Relaxed structures: SrPb2SnTe4

One point defect at a time was put into SrPb2SnTe4: Sr vacancy; Sn-on-Te antisite (next to 2 Pb and 4 Sn); H interstitial. The perfect cell has 32 atoms. Its lattice was held, and the atoms relaxed.

A neutral Sr vacancy in SrPb2SnTe4 (P4/mmm), 32-atom cell, relaxed in r2SCAN:
{"group": "I4/mmm", "cell": {"a": 9.24, "c": 26.344}, "sites": [["Pb", "16m", 0.2495, 0.2495, 0.1211], ["Sn", "4d", 0, 0.5, 0.25], ["Sn", "4e", 0, 0, 0.2474], ["Sr", "2b", 0, 0, 0.5], ["Sr", "4c", 0, 0.5, 0], ["Te", "4e", 0, 0, 0.135], ["Te", "4e", 0, 0, 0.3709], ["Te", "8f", 0.25, 0.25, 0.25], ["Te", "8g", 0, 0.5, 0.1297], ["Te", "8h", 0.2469, 0.2469, 0]]}

A neutral Sr vacancy in SrPb2SnTe4 (P4/mmm), 32-atom cell, relaxed in PBEsol:
{"group": "I4/mmm", "cell": {"a": 9.108, "c": 25.989}, "sites": [["Pb", "16m", 0.2494, 0.2494, 0.1213], ["Sn", "4d", 0, 0.5, 0.25], ["Sn", "4e", 0, 0, 0.2477], ["Sr", "2b", 0, 0, 0.5], ["Sr", "4c", 0, 0.5, 0], ["Te", "4e", 0, 0, 0.1339], ["Te", "4e", 0, 0, 0.3704], ["Te", "8f", 0.25, 0.25, 0.25], ["Te", "8g", 0, 0.5, 0.1299], ["Te", "8h", 0.2453, 0.2453, 0]]}

A neutral Sn-on-Te antisite (next to 2 Pb and 4 Sn) in SrPb2SnTe4 (P4/mmm), 32-atom cell, relaxed in r2SCAN:
{"group": "I4/mmm", "cell": {"a": 9.24, "c": 26.344}, "sites": [["Pb", "4e", 0, 0, 0.1255], ["Pb", "4e", 0, 0, 0.3818], ["Pb", "8g", 0, 0.5, 0.1237], ["Sn", "2b", 0, 0, 0.5], ["Sn", "8h", 0.2448, 0.2448, 0.5], ["Sr", "8f", 0.25, 0.25, 0.25], ["Te", "2a", 0, 0, 0], ["Te", "4c", 0, 0.5, 0], ["Te", "4d", 0, 0.5, 0.25], ["Te", "4e", 0, 0, 0.247], ["Te", "16m", 0.2495, 0.2495, 0.1209]]}

A neutral Sn-on-Te antisite (next to 2 Pb and 4 Sn) in SrPb2SnTe4 (P4/mmm), 32-atom cell, relaxed in PBEsol:
{"group": "I4/mmm", "cell": {"a": 9.108, "c": 25.989}, "sites": [["Pb", "4e", 0, 0, 0.1258], ["Pb", "4e", 0, 0, 0.3807], ["Pb", "8g", 0, 0.5, 0.1242], ["Sn", "2b", 0, 0, 0.5], ["Sn", "8h", 0.2454, 0.2454, 0.5], ["Sr", "8f", 0.25, 0.25, 0.25], ["Te", "2a", 0, 0, 0], ["Te", "4c", 0, 0.5, 0], ["Te", "4d", 0, 0.5, 0.25], ["Te", "4e", 0, 0, 0.2481], ["Te", "16m", 0.2494, 0.2494, 0.121]]}

A neutral H interstitial in SrPb2SnTe4 (P4/mmm), 32-atom cell, relaxed in r2SCAN:
33
Lattice="0 9.2401 0 -9.2401 0 0 4.6201 4.6201 13.172" pbc="T T T"
Sr -9.198 0.03 0.017
Sr -4.577 0.026 0
Te -2.271 2.34 0.001
Sr -9.197 4.647 0
Te -6.891 6.96 -0.001
Te -2.267 6.959 0.006
Pb -6.926 2.359 3.302
Pb -2.319 2.353 3.329
Pb -6.941 6.973 3.335
Pb -2.323 6.962 3.328
Te -4.567 4.641 3.365
Te 0.066 4.644 3.372
Te -4.552 9.263 3.373
Te 0.062 9.268 3.406
Te -2.11 2.33 6.586
Te -6.734 2.363 6.586
Sn -0.127 4.634 6.586
Sn -4.754 4.721 6.586
Te -2.452 6.659 6.586
Te -6.784 7 6.586
H -0.998 8.147 6.586
Sn -4.691 9.249 6.586
Sn 0.155 9.582 6.586
Te -4.567 4.641 9.807
Te 0.066 4.644 9.8
Pb -2.323 6.962 9.844
Pb 2.299 6.973 9.837
Te -4.552 9.263 9.799
Te 0.062 9.268 9.767
Pb -2.319 11.593 9.843
Pb 2.314 11.599 9.87
Te -2.267 6.959 13.166
Sr 0.042 9.27 13.155

A neutral H interstitial in SrPb2SnTe4 (P4/mmm), 32-atom cell, relaxed in PBEsol:
33
Lattice="0 9.1085 0 -9.1085 0 0 4.5542 4.5542 12.9946" pbc="T T T"
Sr -9.074 0.032 0.015
Sr -4.516 0.028 0
Te -2.244 2.309 0
Sr -9.07 4.582 0
Te -6.798 6.863 0
Te -2.238 6.86 0.005
Pb -6.796 2.311 3.23
Pb -2.252 2.319 3.275
Te -4.522 4.583 3.327
Te 0.047 4.584 3.336
Pb -6.806 6.872 3.277
Pb -2.254 6.853 3.251
Te -4.506 9.138 3.336
Te 0.038 9.143 3.363
Te -2.167 2.301 6.497
Te -6.693 2.368 6.497
Sn -4.661 4.613 6.497
Sn -0.034 4.555 6.497
Te -2.427 6.632 6.497
Te -6.763 6.885 6.497
H -1.038 7.995 6.497
Sn -4.565 9.093 6.497
Sn 0.182 9.445 6.497
Te 0.038 9.143 9.632
Te -4.522 4.583 9.667
Te 0.047 4.584 9.658
Pb -2.254 6.853 9.744
Pb 2.302 6.872 9.718
Te -4.506 9.138 9.658
Pb -2.252 11.427 9.719
Pb 2.313 11.42 9.765
Te -2.238 6.86 12.989
Sr 0.035 9.141 12.979
